Relaxed structures from a DFT study of these cases:
- a 2-atom W cluster on Ag(111)
- a single W adatom on Ag(111)
- a 3-atom W cluster on Ag(111)
- a 4-atom W cluster on Ag(111)
- a 5-atom W cluster on Ag(111)
- a 6-atom W cluster on Ag(111)

They can include metastable forms and reference structures, such as a clean host or a free molecule. Learned potentials proposed many of the starting structures, and made any amorphous part.

A slab (Ag64W5), relaxed in RPBE with the first 32 atoms held:
69
Lattice="11.9102 0 0 5.9551 10.3145 0 0 0 26.4407" pbc="T T F"
Ag 1.488 0.859 2.066
Ag 4.466 0.859 2.066
Ag 7.444 0.859 2.066
Ag 10.421 0.859 2.066
Ag 2.978 3.438 2.066
Ag 5.955 3.438 2.066
Ag 8.933 3.438 2.066
Ag 11.911 3.438 2.066
Ag 4.466 6.017 2.066
Ag 7.444 6.017 2.066
Ag 10.421 6.017 2.066
Ag 13.399 6.017 2.066
Ag 5.955 8.595 2.066
Ag 8.933 8.595 2.066
Ag 11.911 8.595 2.066
Ag 14.887 8.595 2.066
Ag 2.978 1.719 4.497
Ag 5.955 1.719 4.497
Ag 8.933 1.719 4.497
Ag 11.911 1.719 4.497
Ag 4.466 4.298 4.497
Ag 7.444 4.298 4.497
Ag 10.421 4.298 4.497
Ag 13.399 4.298 4.497
Ag 5.955 6.877 4.497
Ag 8.933 6.877 4.497
Ag 11.911 6.877 4.497
Ag 14.887 6.877 4.497
Ag 7.444 9.455 4.497
Ag 10.421 9.455 4.497
Ag 13.399 9.455 4.497
Ag 16.377 9.455 4.497
Ag 5.965 0.031 6.848
Ag 3.01 5.132 6.831
Ag 13.402 7.771 6.835
Ag 2.977 0.003 6.901
Ag 4.497 2.565 6.851
Ag 7.475 2.597 6.91
Ag 10.437 2.584 6.932
Ag 13.378 2.58 6.888
Ag 11.872 5.142 6.858
Ag 5.941 5.173 6.925
Ag 8.939 5.172 6.933
Ag 7.427 7.74 6.91
Ag 10.406 7.716 6.886
Ag 16.345 7.719 6.95
Ag 5.949 10.299 6.91
Ag 14.898 10.296 6.926
Ag 13.423 6.024 9.04
Ag 3.055 3.324 9.22
Ag 11.862 8.699 9.193
Ag 1.481 0.848 9.32
Ag 4.477 0.857 9.316
Ag 7.456 0.881 9.316
Ag 10.428 0.87 9.329
Ag 5.978 3.437 9.32
Ag 7.426 6.02 9.33
Ag 8.916 8.596 9.318
Ag 8.986 3.473 9.37
Ag 5.9 8.57 9.361
Ag 11.959 3.443 9.457
Ag 4.444 5.971 9.497
Ag 10.421 6.067 9.504
Ag 14.841 8.618 9.545
W 14.058 4.707 11.457
W 12.57 7.277 11.488
W 11.742 4.979 11.974
W 14.973 6.854 11.969
W 13.128 6.308 13.576

A slab (Ag64W5), relaxed in PBEsol with the first 32 atoms held:
69
Lattice="11.467 0 0 5.7335 9.9307 0 0 0 25.4569" pbc="T T F"
Ag 1.433 0.827 1.989
Ag 4.3 0.827 1.989
Ag 7.167 0.827 1.989
Ag 10.034 0.827 1.989
Ag 2.867 3.31 1.989
Ag 5.734 3.31 1.989
Ag 8.601 3.31 1.989
Ag 11.467 3.31 1.989
Ag 4.3 5.793 1.989
Ag 7.167 5.793 1.989
Ag 10.034 5.793 1.989
Ag 12.901 5.793 1.989
Ag 5.734 8.275 1.989
Ag 8.601 8.275 1.989
Ag 11.467 8.275 1.989
Ag 14.333 8.275 1.989
Ag 2.867 1.655 4.33
Ag 5.734 1.655 4.33
Ag 8.601 1.655 4.33
Ag 11.467 1.655 4.33
Ag 4.3 4.138 4.33
Ag 7.167 4.138 4.33
Ag 10.034 4.138 4.33
Ag 12.901 4.138 4.33
Ag 5.734 6.621 4.33
Ag 8.601 6.621 4.33
Ag 11.467 6.621 4.33
Ag 14.333 6.621 4.33
Ag 7.167 9.103 4.33
Ag 10.034 9.103 4.33
Ag 12.9 9.103 4.33
Ag 15.767 9.103 4.33
Ag 5.744 0.036 6.596
Ag 4.336 2.47 6.599
Ag 12.88 2.479 6.628
Ag 2.897 4.945 6.586
Ag 11.435 4.953 6.615
Ag 10.015 7.433 6.628
Ag 12.906 7.48 6.587
Ag 2.867 0.004 6.653
Ag 7.196 2.499 6.658
Ag 10.037 2.482 6.67
Ag 5.722 4.979 6.67
Ag 8.598 4.971 6.67
Ag 15.742 7.435 6.695
Ag 7.153 7.452 6.66
Ag 5.73 9.92 6.661
Ag 14.342 9.915 6.671
Ag 12.935 5.811 8.733
Ag 11.43 8.376 8.834
Ag 2.942 3.209 8.855
Ag 1.429 0.82 8.987
Ag 4.312 0.826 8.977
Ag 7.181 0.85 8.972
Ag 10.034 0.828 8.987
Ag 5.76 3.309 8.974
Ag 8.637 3.335 9.034
Ag 11.485 3.299 9.039
Ag 7.147 5.796 8.989
Ag 5.694 8.258 9.004
Ag 8.586 8.28 8.982
Ag 4.287 5.756 9.118
Ag 10.006 5.826 9.063
Ag 14.299 8.291 9.154
W 13.379 4.384 11.037
W 11.92 6.962 11.067
W 11.082 4.678 11.516
W 14.306 6.517 11.499
W 12.488 5.963 13.102

A slab (Ag64W6, net moment 0.4 μB), relaxed in r2SCAN+rVV10 with the first 32 atoms held:
70
Lattice="11.5315 0 0 5.7657 9.9866 0 0 0 25.6" pbc="T T F"
Ag 1.441 0.832 2
Ag 4.324 0.832 2
Ag 7.207 0.832 2
Ag 10.09 0.832 2
Ag 2.883 3.329 2
Ag 5.766 3.329 2
Ag 8.649 3.329 2
Ag 11.532 3.329 2
Ag 4.324 5.826 2
Ag 7.207 5.826 2
Ag 10.09 5.826 2
Ag 12.973 5.826 2
Ag 5.766 8.322 2
Ag 8.649 8.322 2
Ag 11.532 8.322 2
Ag 14.414 8.322 2
Ag 2.883 1.664 4.354
Ag 5.766 1.664 4.354
Ag 8.649 1.664 4.354
Ag 11.532 1.664 4.354
Ag 4.324 4.161 4.354
Ag 7.207 4.161 4.354
Ag 10.09 4.161 4.354
Ag 12.973 4.161 4.354
Ag 5.766 6.658 4.354
Ag 8.649 6.658 4.354
Ag 11.532 6.658 4.354
Ag 14.414 6.658 4.354
Ag 7.207 9.154 4.354
Ag 10.09 9.154 4.354
Ag 12.973 9.154 4.354
Ag 15.856 9.154 4.354
Ag 7.2 2.54 6.628
Ag 5.807 9.96 6.649
Ag 14.41 9.966 6.618
Ag 2.891 0.008 6.712
Ag 4.317 2.491 6.698
Ag 10.093 2.504 6.651
Ag 12.96 2.487 6.721
Ag 2.896 4.991 6.722
Ag 5.772 5.012 6.7
Ag 8.659 5.043 6.664
Ag 11.535 4.967 6.724
Ag 4.338 7.495 6.694
Ag 7.22 7.489 6.707
Ag 10.12 7.506 6.706
Ag 12.968 7.481 6.696
Ag 11.509 9.981 6.666
Ag 10.114 0.782 8.833
Ag 7.207 0.899 8.829
Ag 8.693 3.438 8.927
Ag 5.676 3.379 9.015
Ag 10.127 5.875 9.045
Ag 14.415 8.236 9.02
Ag 8.688 8.314 9.041
Ag 1.472 0.805 9.116
Ag 4.316 0.834 9.123
Ag 2.845 3.313 9.072
Ag 4.335 5.843 9.086
Ag 7.212 5.821 9.127
Ag 12.961 5.799 9.054
Ag 5.821 8.288 9.104
Ag 11.514 3.28 9.169
Ag 11.59 8.367 9.167
W 8.857 1.783 11.15
W 11.242 1.232 11.35
W 6.088 1.641 11.306
W 7.198 3.614 11.316
W 15.84 9.282 11.301
W 13.381 9.651 11.27

A slab (Ag64W6, net moment 0.2 μB), relaxed in r2SCAN+rVV10 with the first 32 atoms held:
70
Lattice="11.5315 0 0 5.7657 9.9866 0 0 0 25.6" pbc="T T F"
Ag 1.441 0.832 2
Ag 4.324 0.832 2
Ag 7.207 0.832 2
Ag 10.09 0.832 2
Ag 2.883 3.329 2
Ag 5.766 3.329 2
Ag 8.649 3.329 2
Ag 11.532 3.329 2
Ag 4.324 5.826 2
Ag 7.207 5.826 2
Ag 10.09 5.826 2
Ag 12.973 5.826 2
Ag 5.766 8.322 2
Ag 8.649 8.322 2
Ag 11.532 8.322 2
Ag 14.414 8.322 2
Ag 2.883 1.664 4.354
Ag 5.766 1.664 4.354
Ag 8.649 1.664 4.354
Ag 11.532 1.664 4.354
Ag 4.324 4.161 4.354
Ag 7.207 4.161 4.354
Ag 10.09 4.161 4.354
Ag 12.973 4.161 4.354
Ag 5.766 6.658 4.354
Ag 8.649 6.658 4.354
Ag 11.532 6.658 4.354
Ag 14.414 6.658 4.354
Ag 7.207 9.154 4.354
Ag 10.09 9.154 4.354
Ag 12.973 9.154 4.354
Ag 15.856 9.154 4.354
Ag 7.241 2.474 6.646
Ag 5.742 4.992 6.614
Ag 7.218 7.53 6.643
Ag 5.774 0.002 6.716
Ag 11.545 0.032 6.687
Ag 1.458 2.509 6.712
Ag 4.306 2.473 6.663
Ag 10.11 2.494 6.678
Ag 8.659 4.988 6.661
Ag 11.511 5.011 6.708
Ag 14.387 4.979 6.678
Ag 10.089 7.484 6.725
Ag 12.995 7.499 6.716
Ag 15.867 7.516 6.677
Ag 8.669 9.979 6.711
Ag 14.421 9.982 6.71
Ag 5.798 3.305 8.843
Ag 7.158 5.863 8.835
Ag 4.224 5.847 8.943
Ag 8.728 3.299 9.017
Ag 11.573 3.337 9.047
Ag 12.924 5.825 9.041
Ag 11.539 8.297 9.045
Ag 5.79 8.437 9.012
Ag 4.349 0.808 9.12
Ag 7.234 0.786 9.102
Ag 10.095 0.849 9.077
Ag 1.49 0.87 9.072
Ag 8.668 8.344 9.127
Ag 14.445 8.33 9.127
Ag 2.943 3.326 9.158
Ag 10.032 5.805 9.175
W 5.573 4.889 11.182
W 7.101 2.58 11.302
W 8.02 4.89 11.282
W 4.828 7.25 11.323
W 7.09 7.21 11.307
W 4.843 2.549 11.361

A slab (Ag64W6, net moment 0.6 μB), relaxed in r2SCAN+rVV10 with the first 32 atoms held:
70
Lattice="11.5315 0 0 5.7657 9.9866 0 0 0 25.6" pbc="T T F"
Ag 1.441 0.832 2
Ag 4.324 0.832 2
Ag 7.207 0.832 2
Ag 10.09 0.832 2
Ag 2.883 3.329 2
Ag 5.766 3.329 2
Ag 8.649 3.329 2
Ag 11.532 3.329 2
Ag 4.324 5.826 2
Ag 7.207 5.826 2
Ag 10.09 5.826 2
Ag 12.973 5.826 2
Ag 5.766 8.322 2
Ag 8.649 8.322 2
Ag 11.532 8.322 2
Ag 14.414 8.322 2
Ag 2.883 1.664 4.354
Ag 5.766 1.664 4.354
Ag 8.649 1.664 4.354
Ag 11.532 1.664 4.354
Ag 4.324 4.161 4.354
Ag 7.207 4.161 4.354
Ag 10.09 4.161 4.354
Ag 12.973 4.161 4.354
Ag 5.766 6.658 4.354
Ag 8.649 6.658 4.354
Ag 11.532 6.658 4.354
Ag 14.414 6.658 4.354
Ag 7.207 9.154 4.354
Ag 10.09 9.154 4.354
Ag 12.973 9.154 4.354
Ag 15.856 9.154 4.354
Ag 4.35 2.478 6.64
Ag 12.947 2.479 6.628
Ag 14.415 5.031 6.626
Ag 11.565 9.975 6.647
Ag 8.672 0.01 6.708
Ag 7.19 2.51 6.719
Ag 10.067 2.483 6.684
Ag 5.741 4.976 6.738
Ag 8.642 4.992 6.712
Ag 11.524 5.003 6.656
Ag 4.332 7.473 6.712
Ag 7.209 7.483 6.719
Ag 10.091 7.49 6.7
Ag 12.981 7.522 6.659
Ag 8.649 9.968 6.659
Ag 17.28 9.971 6.688
Ag 2.878 3.362 8.79
Ag 4.408 0.736 8.946
Ag 1.446 0.759 8.961
Ag 7.243 0.833 9.04
Ag 11.465 3.373 8.954
Ag 12.965 5.917 8.96
Ag 14.436 8.353 9.044
Ag 8.624 3.325 9.067
Ag 7.17 5.801 9.064
Ag 10.093 5.831 9.072
Ag 5.753 8.302 9.064
Ag 8.666 8.304 9.082
Ag 11.555 8.316 9.055
Ag 10.141 0.866 9.184
Ag 5.723 3.29 9.2
Ag 4.285 5.825 9.18
W 3.08 1.751 11.079
W 13.073 4.279 11.178
W 12.147 1.988 11.339
W 3.933 4.005 11.456
W 1.913 0.949 13.089
W 2.323 3.291 13.262

A slab (Ag64W6, net moment 0.6 μB), relaxed in r2SCAN+rVV10 with the first 32 atoms held:
70
Lattice="11.5315 0 0 5.7657 9.9866 0 0 0 25.6" pbc="T T F"
Ag 1.441 0.832 2
Ag 4.324 0.832 2
Ag 7.207 0.832 2
Ag 10.09 0.832 2
Ag 2.883 3.329 2
Ag 5.766 3.329 2
Ag 8.649 3.329 2
Ag 11.532 3.329 2
Ag 4.324 5.826 2
Ag 7.207 5.826 2
Ag 10.09 5.826 2
Ag 12.973 5.826 2
Ag 5.766 8.322 2
Ag 8.649 8.322 2
Ag 11.532 8.322 2
Ag 14.414 8.322 2
Ag 2.883 1.664 4.354
Ag 5.766 1.664 4.354
Ag 8.649 1.664 4.354
Ag 11.532 1.664 4.354
Ag 4.324 4.161 4.354
Ag 7.207 4.161 4.354
Ag 10.09 4.161 4.354
Ag 12.973 4.161 4.354
Ag 5.766 6.658 4.354
Ag 8.649 6.658 4.354
Ag 11.532 6.658 4.354
Ag 14.414 6.658 4.354
Ag 7.207 9.154 4.354
Ag 10.09 9.154 4.354
Ag 12.973 9.154 4.354
Ag 15.856 9.154 4.354
Ag 8.649 0.042 6.646
Ag 4.36 7.481 6.616
Ag 12.948 7.483 6.635
Ag 2.883 0.001 6.703
Ag 5.771 0.022 6.686
Ag 11.526 0.023 6.679
Ag 1.456 2.514 6.715
Ag 4.311 2.512 6.715
Ag 7.201 2.479 6.723
Ag 10.1 2.485 6.714
Ag 2.882 4.991 6.672
Ag 5.787 4.976 6.669
Ag 8.648 4.972 6.712
Ag 11.513 4.984 6.675
Ag 7.226 7.481 6.67
Ag 10.07 7.477 6.655
Ag 14.456 8.331 8.793
Ag 1.464 0.871 9.042
Ag 4.317 0.867 9.043
Ag 4.395 5.795 8.962
Ag 12.906 5.797 8.98
Ag 11.41 8.343 8.956
Ag 5.859 8.363 8.972
Ag 5.781 3.31 9.066
Ag 8.65 3.283 9.066
Ag 11.522 3.313 9.06
Ag 7.209 5.832 9.07
Ag 10.062 5.829 9.065
Ag 8.637 8.333 9.058
Ag 7.206 0.775 9.189
Ag 10.117 0.807 9.173
Ag 2.888 3.396 9.188
W 12.963 7.734 11.093
W 15.92 7.65 11.193
W 14.387 5.714 11.362
W 14.499 9.594 11.464
W 12.842 6.335 13.11
W 14.676 7.851 13.275

A slab (Ag64W6), relaxed in r2SCAN+rVV10 with the first 32 atoms held:
70
Lattice="11.5315 0 0 5.7657 9.9866 0 0 0 25.6" pbc="T T F"
Ag 1.441 0.832 2
Ag 4.324 0.832 2
Ag 7.207 0.832 2
Ag 10.09 0.832 2
Ag 2.883 3.329 2
Ag 5.766 3.329 2
Ag 8.649 3.329 2
Ag 11.532 3.329 2
Ag 4.324 5.826 2
Ag 7.207 5.826 2
Ag 10.09 5.826 2
Ag 12.973 5.826 2
Ag 5.766 8.322 2
Ag 8.649 8.322 2
Ag 11.532 8.322 2
Ag 14.414 8.322 2
Ag 2.883 1.664 4.354
Ag 5.766 1.664 4.354
Ag 8.649 1.664 4.354
Ag 11.532 1.664 4.354
Ag 4.324 4.161 4.354
Ag 7.207 4.161 4.354
Ag 10.09 4.161 4.354
Ag 12.973 4.161 4.354
Ag 5.766 6.658 4.354
Ag 8.649 6.658 4.354
Ag 11.532 6.658 4.354
Ag 14.414 6.658 4.354
Ag 7.207 9.154 4.354
Ag 10.09 9.154 4.354
Ag 12.973 9.154 4.354
Ag 15.856 9.154 4.354
Ag 8.626 0.025 6.636
Ag 1.436 2.475 6.621
Ag 10.044 2.493 6.621
Ag 4.341 7.506 6.64
Ag 0.006 0.009 6.707
Ag 2.882 0 6.717
Ag 4.352 2.476 6.653
Ag 7.184 2.506 6.696
Ag 5.779 4.984 6.681
Ag 8.672 5.002 6.692
Ag 11.567 5.031 6.691
Ag 14.413 5.018 6.691
Ag 7.213 7.498 6.711
Ag 10.101 7.489 6.735
Ag 12.963 7.455 6.714
Ag 11.525 9.959 6.715
Ag 11.429 3.269 8.838
Ag 2.884 3.267 8.852
Ag 14.439 8.428 8.892
Ag 10.068 0.849 9.03
Ag 7.189 0.861 9.038
Ag 8.6 3.327 9.037
Ag 7.237 5.829 9.036
Ag 4.425 5.907 8.97
Ag 1.424 0.826 9.112
Ag 4.342 0.795 9.082
Ag 5.725 3.346 9.128
Ag 10.097 5.781 9.104
Ag 8.682 8.313 9.087
Ag 5.779 8.352 9.07
Ag 11.585 8.303 9.158
W 13.035 5.796 9.311
W 12.519 4.033 11.149
W 14.243 7.018 11.187
Ag 2.931 1.904 11.282
W 3.414 4.668 11.259
W 11.741 6.383 11.36
W 13.423 5.532 12.982

A slab (Ag64W6), relaxed in RPBE with the first 32 atoms held:
70
Lattice="11.9102 0 0 5.9551 10.3145 0 0 0 26.4407" pbc="T T F"
Ag 1.488 0.859 2.066
Ag 4.466 0.859 2.066
Ag 7.444 0.859 2.066
Ag 10.421 0.859 2.066
Ag 2.978 3.438 2.066
Ag 5.955 3.438 2.066
Ag 8.933 3.438 2.066
Ag 11.911 3.438 2.066
Ag 4.466 6.017 2.066
Ag 7.444 6.017 2.066
Ag 10.421 6.017 2.066
Ag 13.399 6.017 2.066
Ag 5.955 8.595 2.066
Ag 8.933 8.595 2.066
Ag 11.911 8.595 2.066
Ag 14.887 8.595 2.066
Ag 2.978 1.719 4.497
Ag 5.955 1.719 4.497
Ag 8.933 1.719 4.497
Ag 11.911 1.719 4.497
Ag 4.466 4.298 4.497
Ag 7.444 4.298 4.497
Ag 10.421 4.298 4.497
Ag 13.399 4.298 4.497
Ag 5.955 6.877 4.497
Ag 8.933 6.877 4.497
Ag 11.911 6.877 4.497
Ag 14.887 6.877 4.497
Ag 7.444 9.455 4.497
Ag 10.421 9.455 4.497
Ag 13.399 9.455 4.497
Ag 16.377 9.455 4.497
Ag 7.431 2.617 6.841
Ag 14.883 10.293 6.83
Ag 2.981 0.012 6.936
Ag 4.463 2.571 6.921
Ag 10.415 2.582 6.864
Ag 13.38 2.559 6.932
Ag 2.984 5.15 6.925
Ag 11.907 5.123 6.931
Ag 5.957 5.165 6.915
Ag 8.937 5.204 6.875
Ag 4.474 7.741 6.908
Ag 7.447 7.729 6.926
Ag 13.391 7.729 6.91
Ag 10.45 7.757 6.914
Ag 5.995 10.281 6.857
Ag 11.883 10.309 6.875
Ag 10.458 0.805 9.112
Ag 7.441 0.913 9.107
Ag 8.97 3.554 9.222
Ag 2.929 3.413 9.344
Ag 5.861 3.483 9.348
Ag 13.377 5.981 9.328
Ag 10.456 6.072 9.312
Ag 14.883 8.5 9.332
Ag 8.965 8.584 9.32
Ag 1.5 0.826 9.445
Ag 4.454 0.865 9.443
Ag 4.466 6.025 9.351
Ag 7.434 5.995 9.43
Ag 5.992 8.549 9.422
Ag 11.882 3.373 9.473
Ag 11.977 8.644 9.485
W 9.125 1.814 11.445
W 6.334 1.666 11.648
W 16.331 9.632 11.64
W 13.84 9.995 11.597
W 11.541 1.278 11.707
W 7.45 3.66 11.678

A slab (Ag64W6), relaxed in PBEsol with the first 32 atoms held:
70
Lattice="11.467 0 0 5.7335 9.9307 0 0 0 25.4569" pbc="T T F"
Ag 1.433 0.827 1.989
Ag 4.3 0.827 1.989
Ag 7.167 0.827 1.989
Ag 10.034 0.827 1.989
Ag 2.867 3.31 1.989
Ag 5.734 3.31 1.989
Ag 8.601 3.31 1.989
Ag 11.467 3.31 1.989
Ag 4.3 5.793 1.989
Ag 7.167 5.793 1.989
Ag 10.034 5.793 1.989
Ag 12.901 5.793 1.989
Ag 5.734 8.275 1.989
Ag 8.601 8.275 1.989
Ag 11.467 8.275 1.989
Ag 14.333 8.275 1.989
Ag 2.867 1.655 4.33
Ag 5.734 1.655 4.33
Ag 8.601 1.655 4.33
Ag 11.467 1.655 4.33
Ag 4.3 4.138 4.33
Ag 7.167 4.138 4.33
Ag 10.034 4.138 4.33
Ag 12.901 4.138 4.33
Ag 5.734 6.621 4.33
Ag 8.601 6.621 4.33
Ag 11.467 6.621 4.33
Ag 14.333 6.621 4.33
Ag 7.167 9.103 4.33
Ag 10.034 9.103 4.33
Ag 12.9 9.103 4.33
Ag 15.767 9.103 4.33
Ag 7.159 2.522 6.594
Ag 10.033 2.488 6.614
Ag 8.608 5.011 6.625
Ag 5.772 9.903 6.61
Ag 11.444 9.924 6.628
Ag 14.326 9.909 6.581
Ag 2.872 0.005 6.669
Ag 4.291 2.475 6.657
Ag 12.885 2.47 6.683
Ag 11.467 4.936 6.682
Ag 2.877 4.961 6.679
Ag 5.737 4.982 6.657
Ag 7.178 7.444 6.663
Ag 12.892 7.437 6.657
Ag 4.31 7.452 6.655
Ag 10.061 7.462 6.664
Ag 10.056 0.777 8.784
Ag 7.167 0.886 8.789
Ag 8.644 3.417 8.884
Ag 2.826 3.291 9.01
Ag 5.641 3.357 8.956
Ag 4.305 5.809 9.021
Ag 10.069 5.839 8.983
Ag 12.885 5.763 8.992
Ag 5.787 8.239 9.041
Ag 14.326 8.19 8.969
Ag 8.636 8.261 8.975
Ag 1.463 0.793 9.058
Ag 4.286 0.823 9.058
Ag 11.447 3.26 9.113
Ag 7.168 5.787 9.064
Ag 11.516 8.315 9.108
W 8.797 1.77 11.093
W 6.03 1.629 11.22
W 7.138 3.609 11.229
W 15.748 9.218 11.214
W 13.29 9.59 11.204
W 11.19 1.225 11.257

A slab (Ag64W6), relaxed in RPBE with the first 32 atoms held:
70
Lattice="11.9102 0 0 5.9551 10.3145 0 0 0 26.4407" pbc="T T F"
Ag 1.488 0.859 2.066
Ag 4.466 0.859 2.066
Ag 7.444 0.859 2.066
Ag 10.421 0.859 2.066
Ag 2.978 3.438 2.066
Ag 5.955 3.438 2.066
Ag 8.933 3.438 2.066
Ag 11.911 3.438 2.066
Ag 4.466 6.017 2.066
Ag 7.444 6.017 2.066
Ag 10.421 6.017 2.066
Ag 13.399 6.017 2.066
Ag 5.955 8.595 2.066
Ag 8.933 8.595 2.066
Ag 11.911 8.595 2.066
Ag 14.887 8.595 2.066
Ag 2.978 1.719 4.497
Ag 5.955 1.719 4.497
Ag 8.933 1.719 4.497
Ag 11.911 1.719 4.497
Ag 4.466 4.298 4.497
Ag 7.444 4.298 4.497
Ag 10.421 4.298 4.497
Ag 13.399 4.298 4.497
Ag 5.955 6.877 4.497
Ag 8.933 6.877 4.497
Ag 11.911 6.877 4.497
Ag 14.887 6.877 4.497
Ag 7.444 9.455 4.497
Ag 10.421 9.455 4.497
Ag 13.399 9.455 4.497
Ag 16.377 9.455 4.497
Ag 13.376 2.563 6.843
Ag 14.888 5.193 6.837
Ag 8.961 0.015 6.919
Ag 4.492 2.557 6.855
Ag 7.424 2.594 6.931
Ag 10.406 2.566 6.901
Ag 5.923 5.136 6.95
Ag 8.924 5.157 6.918
Ag 11.907 5.162 6.87
Ag 4.474 7.714 6.922
Ag 7.445 7.728 6.923
Ag 10.425 7.736 6.9
Ag 13.41 7.763 6.871
Ag 8.933 10.302 6.878
Ag 11.936 10.307 6.867
Ag 17.853 10.305 6.908
Ag 2.982 3.479 9.077
Ag 1.501 0.79 9.279
Ag 4.543 0.758 9.278
Ag 7.483 0.861 9.316
Ag 8.906 3.432 9.343
Ag 11.841 3.487 9.262
Ag 7.401 5.986 9.341
Ag 10.432 6.021 9.347
Ag 13.391 6.105 9.268
Ag 5.94 8.572 9.334
Ag 8.955 8.57 9.346
Ag 11.94 8.587 9.321
Ag 14.913 8.631 9.317
Ag 10.497 0.907 9.532
Ag 5.9 3.398 9.528
Ag 4.421 6.009 9.508
W 3.15 1.847 11.439
W 13.507 4.388 11.523
W 12.58 2.076 11.705
W 4.007 4.12 11.821
W 1.983 1.041 13.49
W 2.379 3.411 13.651

A slab (Ag64W6), relaxed in PBEsol with the first 32 atoms held:
70
Lattice="11.467 0 0 5.7335 9.9307 0 0 0 25.4569" pbc="T T F"
Ag 1.433 0.827 1.989
Ag 4.3 0.827 1.989
Ag 7.167 0.827 1.989
Ag 10.034 0.827 1.989
Ag 2.867 3.31 1.989
Ag 5.734 3.31 1.989
Ag 8.601 3.31 1.989
Ag 11.467 3.31 1.989
Ag 4.3 5.793 1.989
Ag 7.167 5.793 1.989
Ag 10.034 5.793 1.989
Ag 12.901 5.793 1.989
Ag 5.734 8.275 1.989
Ag 8.601 8.275 1.989
Ag 11.467 8.275 1.989
Ag 14.333 8.275 1.989
Ag 2.867 1.655 4.33
Ag 5.734 1.655 4.33
Ag 8.601 1.655 4.33
Ag 11.467 1.655 4.33
Ag 4.3 4.138 4.33
Ag 7.167 4.138 4.33
Ag 10.034 4.138 4.33
Ag 12.901 4.138 4.33
Ag 5.734 6.621 4.33
Ag 8.601 6.621 4.33
Ag 11.467 6.621 4.33
Ag 14.333 6.621 4.33
Ag 7.167 9.103 4.33
Ag 10.034 9.103 4.33
Ag 12.9 9.103 4.33
Ag 15.767 9.103 4.33
Ag 4.325 2.464 6.603
Ag 10.012 2.47 6.644
Ag 12.876 2.465 6.593
Ag 11.461 4.974 6.617
Ag 14.335 5 6.591
Ag 12.911 7.479 6.618
Ag 8.602 9.913 6.621
Ag 11.5 9.92 6.607
Ag 17.185 9.917 6.649
Ag 8.625 0.01 6.665
Ag 7.151 2.496 6.675
Ag 5.708 4.948 6.697
Ag 8.595 4.965 6.668
Ag 4.309 7.431 6.67
Ag 7.169 7.441 6.674
Ag 10.037 7.447 6.655
Ag 2.863 3.339 8.748
Ag 4.383 0.734 8.894
Ag 1.44 0.755 8.916
Ag 11.402 3.35 8.903
Ag 12.896 5.884 8.906
Ag 7.203 0.828 8.973
Ag 8.576 3.306 9.001
Ag 7.134 5.769 8.998
Ag 10.038 5.798 9.005
Ag 5.724 8.255 8.999
Ag 8.619 8.253 9.009
Ag 11.492 8.27 8.985
Ag 14.357 8.306 8.979
Ag 10.084 0.858 9.12
Ag 5.694 3.273 9.138
Ag 4.265 5.792 9.118
W 3.061 1.731 11.019
W 12.98 4.256 11.102
W 12.054 1.968 11.274
W 3.906 3.986 11.375
W 1.885 0.934 13.023
W 2.297 3.271 13.192
